Relaxed structures: Fm-3m Au(100) on C2/m Y2Si2O7(110)

12 cells of Au(100) on 4 of Y2Si2O7(110), with [01-2] along [001]; the film is strained by +4.3% and +0.0% in the plane and −3.8% along its normal. The learned potential PET-MAD placed the film on the substrate, for up to three pairs of terminations. DFT then relaxed up to 6 Å on each side of the interface, with the rest of the substrate held and the rest of the film rigid, and the same atoms of each slab alone.

The interface (Au72O112Si32Y32), relaxed in r2SCAN+rVV10:
248
Lattice="-9.4354 0 0 -3.3193 -11.2112 0 0 0 46.08" pbc="T T F"
O -8.428 -8.483 6.776
O -3.711 -8.483 6.776
O -9.128 -2.878 6.776
O -4.41 -2.878 6.776
O -9.917 -10.81 7.037
O -5.199 -10.81 7.037
O -10.616 -5.205 7.037
O -5.899 -5.205 7.037
Y -6.9 -7.087 7.388
Y -2.183 -7.087 7.388
Y -7.6 -1.481 7.388
Y -2.882 -1.481 7.388
Si -9.254 -9.509 7.72
Si -4.537 -9.509 7.72
Si -9.954 -3.903 7.72
Si -5.236 -3.903 7.72
O -10.387 -8.528 8.447
O -5.67 -8.528 8.447
O -6.369 -2.922 8.447
O -1.651 -2.922 8.447
O -8.302 -10.029 8.977
O -3.584 -10.029 8.977
O -9.001 -4.424 8.977
O -4.284 -4.424 8.977
O -7.595 -6.684 9.389
O -2.878 -6.684 9.389
O -8.294 -1.078 9.389
O -3.577 -1.078 9.389
Si -12.492 -11.098 10.096
Si -7.774 -11.098 10.096
Si -8.473 -5.492 10.096
Si -3.756 -5.492 10.096
Y -10.863 -8.12 10.591
Y -6.145 -8.12 10.591
Y -6.844 -2.514 10.591
Y -2.127 -2.514 10.591
O -9.713 -6.18 10.889
O -4.995 -6.18 10.889
O -5.694 -0.574 10.889
O -0.977 -0.574 10.889
O -11.575 -10.192 11.096
O -6.858 -10.192 11.096
O -7.557 -4.586 11.096
O -2.839 -4.586 11.096
O -9.415 -8.848 12.241
O -4.697 -8.848 12.241
O -10.114 -3.242 12.241
O -5.396 -3.242 12.241
O -7.291 -7.194 12.27
O -2.573 -7.194 12.27
O -7.99 -1.589 12.27
O -3.272 -1.589 12.27
Y -10.135 -10.925 12.669
Y -5.417 -10.925 12.669
Y -10.834 -5.319 12.669
Y -6.116 -5.319 12.669
Si -8.49 -7.849 13.142
Si -3.773 -7.849 13.142
Si -9.19 -2.243 13.142
Si -4.472 -2.243 13.142
O -9.415 -6.705 13.85
O -4.697 -6.705 13.85
O -5.396 -1.099 13.85
O -0.678 -1.099 13.85
O -7.776 -8.731 14.316
O -3.058 -8.731 14.316
O -8.475 -3.125 14.316
O -3.757 -3.125 14.316
O -10.855 -10.757 14.783
O -6.137 -10.757 14.783
O -6.836 -5.151 14.783
O -2.119 -5.151 14.783
Si -11.779 -9.613 15.491
Si -7.061 -9.613 15.491
Si -7.76 -4.008 15.491
Si -3.043 -4.008 15.491
Y -10.135 -6.537 15.964
Y -5.417 -6.537 15.964
Y -6.116 -0.932 15.964
Y -1.398 -0.932 15.964
O -8.261 -10.268 16.362
O -3.543 -10.268 16.362
O -10.855 -8.614 16.392
O -6.137 -8.614 16.392
O -8.96 -4.662 16.362
O -4.242 -4.662 16.362
O -6.836 -3.008 16.392
O -2.119 -3.008 16.392
O -8.715 -7.285 17.624
O -3.998 -7.285 17.624
O -9.415 -1.68 17.624
O -4.697 -1.68 17.624
O -6.591 -5.632 17.654
O -1.874 -5.632 17.654
O -7.291 -0.026 17.654
O -2.573 -0.026 17.654
Y -9.435 -9.362 18.052
Y -4.718 -9.362 18.052
Y -10.135 -3.756 18.052
Y -5.417 -3.756 18.052
Si -7.791 -6.286 18.525
Si -3.073 -6.286 18.525
Si -8.49 -0.68 18.525
Si -3.773 -0.68 18.525
O -8.016 -10.748 19.233
O -3.298 -10.748 19.233
O -8.715 -5.142 19.233
O -3.998 -5.142 19.233
O -7.077 -7.168 19.7
O -2.359 -7.168 19.7
O -7.776 -1.563 19.7
O -3.058 -1.563 19.7
O -10.155 -9.194 20.166
O -5.438 -9.194 20.166
O -6.137 -3.588 20.166
O -1.419 -3.588 20.166
Si -11.08 -8.05 20.874
Si -6.362 -8.05 20.874
Si -7.061 -2.445 20.874
Si -2.344 -2.445 20.874
Y -8.736 -10.58 21.347
Y -4.019 -10.58 21.347
Y -9.435 -4.975 21.347
Y -4.718 -4.975 21.347
O -7.562 -8.705 21.746
O -2.844 -8.705 21.746
O -8.261 -3.099 21.746
O -3.543 -3.099 21.746
O -10.155 -7.051 21.775
O -5.438 -7.051 21.775
O -6.137 -1.446 21.775
O -1.419 -1.446 21.775
O -7.939 -5.707 22.811
O -8.706 -0.115 22.809
O -3.308 -5.698 22.96
O -4.011 -0.077 22.987
O -9.852 -9.711 23.103
O -5.837 -4.059 23.093
O -5.176 -9.689 23.158
O -10.545 -4.128 23.179
Y -8.657 -7.769 23.36
Y -9.354 -2.186 23.415
Y -4.012 -7.791 23.473
Y -4.692 -2.161 23.456
Si -11.09 -10.461 23.821
Si -7.005 -4.881 23.86
Si -2.396 -4.769 23.942
Si -6.419 -10.356 23.978
O -11.951 -9.332 24.626
O -7.309 -9.196 24.712
O -6.272 -6.095 24.712
O -7.887 -3.803 24.728
O -3.245 -3.57 24.668
O -7.25 -0.523 24.741
O -1.932 -5.865 25.091
O -2.493 -0.232 25.057
O -8.958 -6.966 25.349
O -9.901 -1.864 25.553
O -4.375 -7.53 25.726
O -5.181 -1.777 25.662
Si -6.392 -0.763 26.14
Si -5.558 -6.463 26.162
Si -10.224 -6.334 26.158
Si -1.532 -0.812 26.243
O -9.278 -10.529 26.665
Y -3.009 -8.931 26.711
Y -8.273 -8.64 26.679
Y -8.636 -3.257 26.688
Y -3.953 -3.232 26.742
O -5.013 -5.089 26.79
O -4.077 -10.808 26.974
O -10.646 -7.679 26.989
O -6.606 -7.246 27.121
O -9.799 -5.078 27.071
O -2.415 -1.737 27.246
O -7.315 -1.582 27.186
Au -1.637 -2.371 29.348
Au -4.4 -10.528 29.371
Au -7.275 -9.771 29.448
Au -6.335 -6.918 29.39
Au -9.216 -5.963 29.434
Au -2.778 -5.041 29.415
Au -5.549 -4.021 29.427
Au -4.758 -1.294 29.435
Au -7.61 -0.351 29.365
Au -10.061 -8.782 29.471
Au -3.507 -7.783 29.479
Au -8.326 -3.229 29.62
Au -11.938 -9.741 31.346
Au -3.664 -3.131 31.35
Au -2.813 -0.397 31.328
Au -9.102 -10.654 31.402
Au -5.385 -8.794 31.381
Au -8.218 -7.826 31.368
Au -11.075 -6.878 31.392
Au -4.574 -5.972 31.402
Au -7.332 -5.105 31.421
Au -10.316 -4.106 31.393
Au -9.456 -1.265 31.354
Au -6.529 -2.21 31.461
Au -7.231 -9.711 33.345
Au -3.488 -7.858 33.341
Au -8.417 -3.176 33.347
Au -4.35 -10.626 33.362
Au -10.084 -8.773 33.354
Au -6.372 -6.947 33.383
Au -9.248 -5.948 33.365
Au -2.706 -5.038 33.356
Au -5.531 -4.091 33.378
Au -1.841 -2.235 33.363
Au -4.673 -1.279 33.36
Au -7.613 -0.369 33.369
Au -9.057 -10.643 35.332
Au -11.926 -9.708 35.332
Au -5.359 -8.774 35.332
Au -8.227 -7.84 35.332
Au -11.096 -6.905 35.332
Au -4.529 -5.971 35.332
Au -7.397 -5.037 35.332
Au -10.266 -4.103 35.332
Au -3.699 -3.168 35.332
Au -6.568 -2.234 35.332
Au -9.436 -1.3 35.332
Au -2.869 -0.366 35.332
Au -4.339 -10.648 37.325
Au -7.208 -9.713 37.325
Au -10.076 -8.779 37.325
Au -3.509 -7.845 37.325
Au -6.378 -6.911 37.325
Au -9.246 -5.976 37.325
Au -2.68 -5.042 37.325
Au -5.548 -4.108 37.325
Au -8.417 -3.174 37.325
Au -1.85 -2.239 37.325
Au -4.718 -1.305 37.325
Au -7.587 -0.371 37.325
Au -9.055 -10.648 39.283
Au -11.924 -9.713 39.283
Au -5.357 -8.779 39.283
Au -8.225 -7.845 39.283
Au -11.094 -6.911 39.283
Au -4.527 -5.976 39.283
Au -7.395 -5.042 39.283
Au -10.264 -4.108 39.283
Au -3.697 -3.173 39.283
Au -6.566 -2.239 39.283
Au -9.434 -1.305 39.283
Au -2.867 -0.371 39.283

The strained slab of Fm-3m Au(100) alone (Au72), relaxed in r2SCAN+rVV10:
72
Lattice="-9.4354 0 0 -3.3193 -11.2112 0 0 0 23.04" pbc="T T F"
Au -4.338 -10.638 6.616
Au -7.21 -9.703 6.615
Au -10.064 -8.774 6.617
Au -3.508 -7.836 6.617
Au -6.378 -6.9 6.617
Au -9.236 -5.969 6.617
Au -2.677 -5.033 6.618
Au -5.545 -4.098 6.617
Au -8.415 -3.165 6.617
Au -1.847 -2.229 6.617
Au -4.716 -1.295 6.617
Au -7.584 -0.362 6.617
Au -9.055 -10.64 8.559
Au -11.923 -9.703 8.554
Au -5.358 -8.77 8.555
Au -8.223 -7.836 8.561
Au -11.091 -6.902 8.552
Au -4.527 -5.967 8.556
Au -7.393 -5.031 8.559
Au -10.263 -4.1 8.555
Au -3.696 -3.163 8.556
Au -6.566 -2.23 8.556
Au -9.434 -1.295 8.556
Au -2.867 -0.36 8.556
Au -4.338 -10.636 10.534
Au -7.206 -9.702 10.536
Au -10.077 -8.768 10.535
Au -3.508 -7.833 10.533
Au -6.375 -6.899 10.536
Au -9.246 -5.965 10.535
Au -2.678 -5.031 10.534
Au -5.546 -4.096 10.535
Au -8.416 -3.162 10.535
Au -1.848 -2.228 10.534
Au -4.716 -1.294 10.535
Au -7.587 -0.359 10.535
Au -9.056 -10.635 12.515
Au -11.925 -9.7 12.515
Au -5.358 -8.766 12.515
Au -8.226 -7.832 12.515
Au -11.095 -6.898 12.515
Au -4.528 -5.963 12.515
Au -7.396 -5.029 12.515
Au -10.265 -4.095 12.515
Au -3.698 -3.161 12.515
Au -6.567 -2.226 12.515
Au -9.435 -1.292 12.515
Au -2.868 -0.358 12.515
Au -4.338 -10.64 14.508
Au -7.207 -9.706 14.508
Au -10.075 -8.771 14.508
Au -3.508 -7.837 14.508
Au -6.377 -6.903 14.508
Au -9.245 -5.969 14.508
Au -2.678 -5.034 14.508
Au -5.547 -4.1 14.508
Au -8.416 -3.166 14.508
Au -1.849 -2.232 14.508
Au -4.717 -1.297 14.508
Au -7.586 -0.363 14.508
Au -9.054 -10.64 16.465
Au -11.922 -9.706 16.465
Au -5.356 -8.771 16.465
Au -8.224 -7.837 16.465
Au -11.093 -6.903 16.465
Au -4.526 -5.968 16.465
Au -7.394 -5.034 16.465
Au -10.263 -4.1 16.465
Au -3.696 -3.166 16.465
Au -6.564 -2.231 16.465
Au -9.433 -1.297 16.465
Au -2.866 -0.363 16.465
